Relaxed structures from a DFT study of an O vacancy near the interface of amorphous SiO2 on amorphous InGaZnO4

They can include metastable forms and reference structures, such as a clean host or a free molecule. Learned potentials proposed many of the starting structures, and made any amorphous part.

A reaction's end (Ga20H2In20O149Si35Zn20), relaxed in HSE06:
246
Lattice="11 0 0 0 11 0 0 0 26.3236" pbc="T T T"
Si 9.298 10.088 0.08
O 7.608 9.985 0.185
O 9.764 0.56 0.354
O 6.712 1.917 0.426
O 1.54 7.513 0.52
Zn 8.875 2.163 0.602
O 4.634 3.777 0.561
Zn 0.435 5.807 0.56
Ga 6.248 0.178 0.691
O 2.162 2.529 0.723
O 2.175 10.491 0.832
In 5.372 5.815 0.9
O 9.536 6.08 0.95
O 6.633 7.462 1.091
O 9.976 9.062 1.166
In 8.597 7.592 1.851
Ga 0.896 8.72 1.912
Zn 3.005 3.892 1.994
O 9.056 3.338 2.122
In 1.896 1.048 2.204
O 1.06 4.758 2.178
O 5.927 10.781 2.435
O 4.332 5.437 2.687
Zn 4.528 9.415 2.733
Ga 10.686 3.648 2.857
O 2.688 8.495 2.857
O 10.966 7.492 3.092
O 0.701 10.258 3.109
O 5.93 2.863 3.164
O 0.378 2.011 3.281
Zn 7.814 2.562 3.354
O 3.451 10.973 3.403
O 3.063 2.559 3.472
O 8.128 8.511 3.627
Zn 3.673 7.03 3.747
Zn 7.394 10.277 3.658
O 8.516 0.824 3.782
Ga 5.577 4.54 3.806
O 7.039 5.635 3.933
Zn 0.849 5.933 3.871
In 4.993 1.235 4.02
Ga 2.176 9.886 4.179
O 5.125 8.261 4.3
In 10.488 0.55 4.472
O 10.402 4.558 4.506
In 9.921 8.14 4.771
O 2.44 6.179 4.933
Zn 6.837 7.408 4.869
Ga 2.506 2.198 5.22
O 6.241 10.893 5.202
O 1.573 0.596 5.406
In 8.435 4.944 5.412
O 7.348 3.169 5.494
O 4.828 4.59 5.49
O 2.534 9.072 5.734
O 10.221 9.892 5.688
O 4.182 1.769 5.912
O 8.587 6.953 5.855
Zn 5.067 9.325 5.999
H 9.487 1.193 6.076
O 0.193 7.076 6.126
In 7.73 1.113 6.18
O 2.018 3.645 6.306
Zn 0.033 3.875 6.349
Ga 3.222 5.06 6.267
H 10.922 2.278 6.556
Ga 1.876 7.587 6.577
Ga 5.737 3.589 6.793
O 6.241 7.973 6.995
O 9.559 4.851 7.29
In 2.028 10.579 7.282
O 6.188 1.885 7.503
O 2.987 6.419 7.46
Ga 9.993 6.727 7.522
O 4.23 10.169 7.528
Zn 9.872 10.07 7.6
Ga 4.576 0.979 7.718
O 6.75 4.931 7.665
O 7.86 10.684 7.848
O 4.172 3.971 7.989
Ga 7.466 8.859 8.029
Zn 10.598 1.9 8.246
O 9.218 8.275 8.211
O 1.628 8.704 8.239
O 0.287 0.101 8.347
O 2.819 1.33 8.303
O 8.693 2.234 8.325
Zn 5.695 6.567 8.389
Ga 2.579 3.135 8.546
Ga 8.078 3.963 8.604
O 0.328 6.318 8.835
O 0.775 3.409 8.918
Ga 7.147 1.201 9.195
In 2.298 7.026 9.436
O 4.403 7.603 9.495
O 5.245 0.62 9.559
Ga 10.826 4.803 9.692
O 6.826 3.092 9.841
O 6.856 8.872 9.766
In 4.808 9.584 9.755
O 8.976 4.935 9.91
Zn 5.092 3.959 9.956
Zn 0.937 9.623 9.967
O 3.332 3.059 10.349
O 6.16 5.829 10.469
O 3.303 5.672 10.667
O 2.923 10.13 10.723
O 7.799 0.568 10.815
O 10.348 10.289 10.811
In 3.145 1.126 10.977
In 8.42 9.508 10.988
Ga 7.891 5.767 11.216
O 1.403 8.038 11.162
Ga 4.72 6.673 11.334
O 9.762 2.479 11.414
O 0.508 4.992 11.391
Zn 2.349 4.261 11.547
In 7.724 2.518 11.74
O 8.873 7.254 11.674
Ga 10.578 0.865 11.78
O 1.281 1.572 11.936
O 4.757 8.429 12.073
O 5.712 2.455 12.297
In 0.216 6.878 12.428
O 7.643 4.524 12.549
Zn 10.466 3.833 12.605
In 2.717 8.908 12.748
O 7.597 9.429 12.904
O 3.593 1.117 13.054
O 4.58 5.64 13.09
O 9.945 0.021 13.365
O 2.218 6.835 13.439
Si 5.113 1.506 13.503
O 2.447 4.14 13.485
Ga 5.767 9.147 13.538
O 5.916 0.095 13.609
Zn 8.509 7.814 13.588
O 10.203 5.498 13.668
O 10.398 8.366 13.674
Zn 7.91 0.166 13.752
O 1.376 10.112 13.765
In 6.016 4.172 13.879
Si 3.136 5.576 13.918
In 1.886 2.037 13.971
O 8.222 2.051 14.007
O 10.848 2.676 14.125
Si 10.834 9.861 14.12
O 6.626 7.698 14.434
O 4.092 9.194 14.519
O 5.153 2.503 14.744
Si 9.465 2.511 14.961
Si 9.747 5.415 15.212
O 8.649 6.612 15.444
O 9.082 3.985 15.535
O 6.378 5.238 15.53
O 3.433 5.614 15.506
Si 6.995 6.675 15.646
O 10.337 9.998 15.674
O 2.108 1.954 15.944
O 0.029 5.646 16.145
Si 4.067 9.665 16.083
O 9.738 1.517 16.201
O 5.383 10.583 16.27
O 2.751 10.471 16.521
O 7.892 10.761 16.473
Si 9.501 10.982 16.639
Si 3.587 5.09 17.029
Si 2.468 0.963 17.127
O 4.389 3.713 17.078
O 6.656 7.329 17.078
O 4.25 8.431 17.093
Si 6.506 0.172 17.244
O 6.304 1.766 17.415
O 2.086 4.926 17.638
Si 0.573 5.484 17.642
Si 4.949 2.498 17.95
Si 5.262 7.464 17.889
O 3.778 1.388 18
O 4.437 6.088 17.986
O 1.27 0.9 18.21
O 9.932 10.731 18.164
O 0.549 6.975 18.281
O 10.586 4.523 18.498
O 6.455 10.506 18.717
Si 10.922 0.679 19.034
O 10.085 2.041 19.276
O 5.73 8.056 19.331
O 5.324 3.055 19.431
O 2.578 8.101 19.591
Si 1.141 7.365 19.716
Si 10.329 3.549 19.758
Si 5.854 9.587 19.889
O 4.329 9.946 20.316
O 0.262 0.003 20.451
O 3.095 3.964 20.466
O 0.154 8.372 20.503
O 1.347 6.011 20.557
O 0.628 3.509 20.705
Si 4.678 3.816 20.68
O 9.085 4.07 20.678
Si 3.315 8.814 20.849
O 5.229 5.33 20.867
Si 1.755 4.561 21.103
O 6.713 9.776 21.234
Si 0.598 9.703 21.327
O 4.032 7.647 21.727
O 2.169 9.569 21.701
O 4.951 2.986 22.037
Si 4.992 6.392 22.058
Si 8.802 3.95 22.264
O 6.459 6.939 22.401
O 7.524 3.018 22.541
O 1.894 4.734 22.696
O 10.823 9.79 22.72
O 8.88 8.027 22.82
Si 6.755 10.355 22.759
O 6.072 0.814 22.885
Si 6.098 2.412 23.006
O 10.136 3.417 22.999
O 8.523 5.402 22.979
O 8.336 10.596 23.064
Si 7.836 6.867 23.195
O 4.346 5.574 23.328
Si 9.419 9.455 23.393
O 6.112 9.338 23.81
Si 2.895 5.085 23.895
O 5.766 2.869 24.528
Si 10.547 3.458 24.567
O 2.343 6.376 24.723
O 0.718 2.383 24.832
O 2.944 3.73 24.794
O 7.563 6.907 24.801
O 9.649 9.393 24.982
O 2.959 0.955 25.096
O 2.793 9.118 25.074
O 10.875 4.95 25.15
O 9.119 3.193 25.323
Si 2.228 2.397 25.428
In 8.683 5.274 25.628
In 6.179 8.461 25.611
Si 2.731 7.609 25.702
Si 3.153 10.515 25.866
Si 5.939 3.224 26.094
O 4.281 7.31 26.182
O 6.856 4.568 26.306
O 4.766 10.339 26.259

A reaction's end (Ga20In20O149Si35Zn20), relaxed in HSE06:
244
Lattice="11 0 0 0 11 0 0 0 26.3236" pbc="T T T"
O 4.744 10.323 0.023
Si 9.296 10.086 0.083
O 7.603 9.986 0.171
O 9.741 0.559 0.394
O 6.699 1.91 0.415
O 1.574 7.489 0.528
Zn 8.833 2.16 0.602
O 4.633 3.772 0.568
Zn 0.445 5.806 0.593
Ga 6.254 0.17 0.711
O 2.158 2.472 0.738
O 2.105 10.429 0.791
In 5.402 5.813 0.929
O 9.541 6.041 1.015
O 6.685 7.451 1.12
O 9.982 9.048 1.142
In 8.657 7.606 1.909
Ga 0.961 8.734 1.909
Zn 2.99 3.862 1.981
In 1.789 0.964 2.192
O 9.053 3.233 2.188
O 1.063 4.741 2.193
O 6.04 10.817 2.483
O 4.335 5.43 2.685
Zn 4.598 9.412 2.747
Ga 10.703 3.612 2.864
O 2.748 8.475 2.855
O 10.948 7.515 3.086
O 0.743 10.213 3.103
O 6.009 2.875 3.212
O 0.407 1.992 3.331
O 3.478 10.973 3.317
Zn 7.87 2.526 3.493
O 3.134 2.58 3.479
O 8.177 8.612 3.667
Ga 5.559 4.545 3.814
Zn 3.674 7.007 3.754
Zn 7.429 10.366 3.823
O 7.03 5.643 3.949
Zn 0.772 5.944 3.912
In 4.983 1.25 3.968
Ga 2.209 9.898 4.166
O 5.158 8.235 4.279
O 8.536 0.908 4.361
O 10.371 4.547 4.488
In 10.002 8.353 4.755
O 2.405 6.173 4.946
Zn 6.876 7.44 4.867
In 10.614 1.044 5.089
Ga 2.583 2.258 5.204
O 6.123 10.923 5.252
O 1.795 0.595 5.418
In 8.441 4.973 5.361
O 4.76 4.636 5.471
O 7.286 3.193 5.644
O 2.652 9.063 5.716
O 8.667 7.003 5.809
O 10.538 10.031 5.758
O 4.289 1.93 5.926
Zn 5.019 9.31 5.977
O 0.207 7.166 6.078
In 7.66 1.16 6.329
Zn 10.817 3.482 6.299
O 1.895 3.591 6.329
Ga 3.143 5.025 6.286
Ga 1.92 7.573 6.511
Ga 5.633 3.565 6.748
O 6.232 7.948 6.952
O 9.489 4.786 7.251
In 1.979 10.524 7.263
O 3.024 6.433 7.447
Ga 10.011 6.672 7.425
O 8.104 10.523 7.499
Zn 9.996 9.885 7.622
O 4.258 10.168 7.578
Ga 4.477 0.987 7.652
O 6.097 1.854 7.658
O 6.601 4.928 7.696
O 4.027 3.935 7.931
Ga 7.515 8.827 7.912
O 2.737 1.286 8.207
O 1.604 8.681 8.21
O 8.541 2.221 8.294
O 9.226 8.153 8.258
O 0.279 0.058 8.446
Zn 5.664 6.614 8.36
Ga 2.417 3.063 8.456
Ga 8.001 4.015 8.544
Zn 10.36 1.714 8.62
O 0.374 6.211 8.725
O 0.584 3.279 8.803
Ga 6.785 1.451 9.414
In 2.296 6.989 9.398
O 4.368 7.634 9.499
Ga 10.792 4.753 9.619
O 6.843 9.071 9.625
O 5.024 0.698 9.71
In 4.752 9.612 9.72
Zn 4.888 4.108 9.839
O 6.692 3.271 9.911
O 8.957 4.881 9.894
Zn 0.937 9.633 9.991
O 3.163 3.031 10.258
O 6.258 6.044 10.443
O 3.462 5.583 10.573
O 7.715 0.691 10.783
O 2.86 10.119 10.754
In 8.365 9.637 10.899
O 10.321 10.321 10.85
In 3.171 1.123 10.993
O 1.393 7.985 11.103
Ga 7.929 5.803 11.191
O 0.528 4.982 11.303
Ga 4.771 6.721 11.318
O 9.803 2.451 11.382
Zn 2.367 4.282 11.509
O 8.966 7.246 11.657
In 7.776 2.618 11.794
Ga 10.616 0.852 11.874
O 1.304 1.562 11.988
O 4.755 8.467 12.064
O 5.758 2.465 12.329
In 0.149 6.885 12.357
Zn 10.579 3.811 12.573
O 7.641 4.594 12.557
In 2.706 8.9 12.729
O 7.581 9.462 12.809
O 3.633 1.128 13.062
O 4.581 5.683 13.069
O 9.942 0.006 13.423
O 2.462 4.158 13.445
O 2.21 6.842 13.389
Si 5.147 1.524 13.528
Zn 8.509 7.864 13.522
Ga 5.764 9.175 13.527
O 10.264 5.463 13.644
O 5.946 0.111 13.662
O 10.401 8.35 13.695
Zn 7.922 0.166 13.764
O 1.373 10.091 13.766
In 5.995 4.211 13.868
Si 3.135 5.602 13.892
In 1.939 2.06 13.989
O 8.257 2.064 13.977
O 10.876 2.658 14.107
Si 10.843 9.834 14.157
O 6.676 7.753 14.412
O 4.099 9.204 14.515
O 5.155 2.537 14.757
Si 9.494 2.514 14.949
Si 9.777 5.417 15.183
O 8.672 6.607 15.401
O 9.111 3.986 15.517
O 6.372 5.288 15.504
O 3.43 5.617 15.48
Si 7.028 6.709 15.619
O 10.355 9.976 15.711
O 2.122 1.979 15.96
O 0.043 5.651 16.138
Si 4.076 9.675 16.08
O 9.751 1.509 16.182
O 5.391 10.591 16.281
O 2.761 10.489 16.511
O 7.901 10.768 16.475
Si 9.511 10.982 16.649
Si 3.602 5.103 17.01
O 6.682 7.367 17.048
Si 2.48 0.975 17.133
O 4.396 3.721 17.065
O 4.258 8.44 17.087
Si 6.514 0.179 17.254
O 6.313 1.775 17.414
O 2.105 4.949 17.628
Si 0.584 5.488 17.637
Si 4.958 2.513 17.946
Si 5.288 7.477 17.868
O 3.789 1.4 18.005
O 4.472 6.095 17.953
O 1.276 0.902 18.205
O 9.933 10.742 18.176
O 0.546 6.973 18.286
O 10.61 4.515 18.493
O 6.464 10.518 18.729
Si 10.933 0.684 19.04
O 10.095 2.044 19.277
O 5.755 8.059 19.314
O 5.333 3.077 19.422
O 2.581 8.075 19.599
Si 1.135 7.359 19.725
Si 10.35 3.55 19.762
Si 5.859 9.585 19.891
O 4.326 9.928 20.301
O 0.287 0.01 20.453
O 3.114 4.005 20.462
O 0.153 8.382 20.497
O 1.319 6.009 20.578
O 0.652 3.497 20.703
Si 4.695 3.832 20.679
O 9.109 4.071 20.682
O 5.268 5.337 20.874
Si 3.321 8.796 20.852
Si 1.763 4.564 21.113
O 6.697 9.767 21.248
Si 0.608 9.704 21.327
O 4.044 7.635 21.732
O 2.177 9.555 21.702
O 4.958 2.984 22.026
Si 5.006 6.385 22.075
Si 8.814 3.952 22.268
O 6.461 6.948 22.44
O 7.531 3.023 22.537
O 1.904 4.717 22.706
O 10.828 9.8 22.715
O 8.886 8.036 22.822
Si 6.753 10.357 22.771
O 6.073 0.82 22.885
Si 6.104 2.417 23.003
O 10.141 3.418 23.015
O 8.536 5.409 22.963
O 8.338 10.605 23.046
Si 7.855 6.867 23.204
O 4.356 5.545 23.326
Si 9.422 9.469 23.387
O 6.12 9.357 23.843
Si 2.911 5.049 23.907
O 5.768 2.882 24.521
Si 10.548 3.459 24.585
O 2.374 6.337 24.744
O 0.712 2.372 24.847
O 2.95 3.688 24.799
O 7.6 6.903 24.814
O 9.655 9.424 24.972
O 2.956 0.918 25.102
O 2.838 9.079 25.066
O 10.877 4.95 25.172
O 9.119 3.199 25.341
Si 2.225 2.36 25.44
In 6.216 8.444 25.633
In 8.695 5.28 25.671
Si 2.767 7.577 25.712
Si 3.145 10.478 25.878
Si 5.932 3.223 26.092
O 4.324 7.288 26.183
O 6.859 4.561 26.313
